Relaxed surfaces of SrBAsO5 (P31)

Miller indices refer to the conventional cell with roughly a = 7.1 Å, c = 6.8 Å. A slab's termination, or an adsorbate's site, needn't be the most stable one. Unless it was free, the lattice is the bulk crystal's, which may come from another functional.

A (10-10) slab (6 As, 6 B, 30 O and 6 Sr atoms), relaxed in r2SCAN with the first 18 atoms held:
48
Lattice="6.8832 0 0 0 7.0924 0 0 0 28.9072" pbc="T T F"
B 2.461 3.264 12.007
O 2.377 1.744 12.191
O 4.56 6.999 12.336
O 0.083 5.179 12.485
O 2.142 3.652 13.447
O 6.855 0.963 13.842
As 1.149 5.014 13.839
Sr 4.604 4.998 13.843
O 2.266 6.223 14.004
O 4.676 2.637 14.621
Sr 2.31 1.436 14.983
As 5.738 1.424 14.972
O 0.087 4.711 15.065
O 4.672 0.17 15.506
O 6.731 1.766 16.347
O 4.437 5.221 16.53
O 2.382 3.29 16.639
B 4.756 6.662 16.914
O 0.217 4.331 7.85
O 4.78 6.043 8.255
As 5.835 4.883 8.759
Sr 2.454 4.979 8.989
O 4.669 3.744 9.406
O 6.707 5.35 10.226
O 4.503 1.666 10.419
O 2.374 6.885 10.472
B 4.778 3.116 10.75
O 1.523 3.798 11.055
B 0.167 4.289 11.236
O 6.129 3.19 11.27
Sr 6.855 0.643 11.402
As 3.466 0.682 11.354
O 3.808 3.665 11.689
O 1.502 0.27 17.206
B 0.166 0.741 17.422
Sr 0.036 4.188 17.45
O 6.095 6.738 17.442
As 3.412 4.235 17.528
O 3.799 0.108 17.846
O 2.289 5.311 18.247
B 2.419 6.82 18.166
O 4.551 3.509 18.506
O 0.066 1.67 18.603
O 2.139 0.128 19.576
Sr 4.457 1.486 19.859
As 1.039 1.404 20.05
O 2.116 2.632 20.307
O 6.705 1.031 21.102

A (11-20) slab (9 As, 9 B, 45 O and 9 Sr atoms), relaxed in r2SCAN with the first 24 atoms held:
72
Lattice="6.8832 0 0 0 12.2844 0 0 0 25.5993" pbc="T T F"
O 6.855 2.658 11.246
O 2.382 9.416 11.285
O 2.142 5.184 12.248
O 0.083 6.987 12.179
O 4.437 11.143 12.157
O 4.672 1.139 12.29
Sr 2.31 2.497 12.471
As 5.738 2.492 12.455
Sr 0.015 9.779 12.486
As 3.444 9.767 12.498
O 4.676 3.718 12.757
O 4.56 8.638 12.959
B 4.756 12.199 13.21
As 1.149 6.167 13.268
Sr 4.604 6.151 13.264
O 6.094 12.006 13.696
O 1.505 0.336 13.795
O 6.731 2.1 13.817
O 2.377 10.302 13.753
O 2.266 7.131 14.016
B 0.167 0.66 14.205
O 0.087 5.292 14.179
O 3.799 12.227 14.277
B 2.461 11.71 14.353
O 2.267 3.472 7.669
O 0.088 8.533 7.654
O 4.517 4.994 8.627
O 0.108 0.958 8.844
As 3.395 3.695 8.836
As 5.808 8.582 8.811
Sr 0.003 3.398 8.884
O 4.602 7.336 8.875
Sr 2.334 8.857 8.88
O 2.172 11.272 8.893
O 4.81 9.9 8.971
O 4.448 2.464 9.23
B 4.802 6.06 9.637
Sr 4.594 0.005 9.659
As 1.151 0.006 9.778
O 6.19 5.886 10.066
O 2.386 4.203 10.193
O 1.602 6.567 10.26
O 6.746 8.264 10.275
B 0.227 6.843 10.554
O 2.268 0.92 10.684
B 2.52 5.579 10.751
O 3.883 6.02 10.783
O 0.069 11.437 10.779
O 2.377 3.118 15.049
O 6.863 9.115 15.047
O 0.086 0.866 15.745
O 4.327 5.001 15.68
O 4.834 7.277 15.689
Sr 0.014 3.52 15.849
Sr 2.349 8.757 15.804
O 2.177 11.328 15.82
As 3.468 3.571 16.181
As 5.756 8.673 16.167
B 4.563 6.14 16.592
Sr 4.624 12.278 16.646
O 4.672 2.56 16.688
O 4.588 9.722 16.681
As 1.153 0.022 16.851
O 2.411 4.245 17.437
O 5.733 5.817 17.418
O 3.337 6.471 17.352
O 6.817 7.973 17.408
O 2.256 1.028 17.559
B 2.324 5.62 17.639
B 6.811 6.602 17.649
O 0.069 11.385 17.687
O 1.105 6.057 18.09
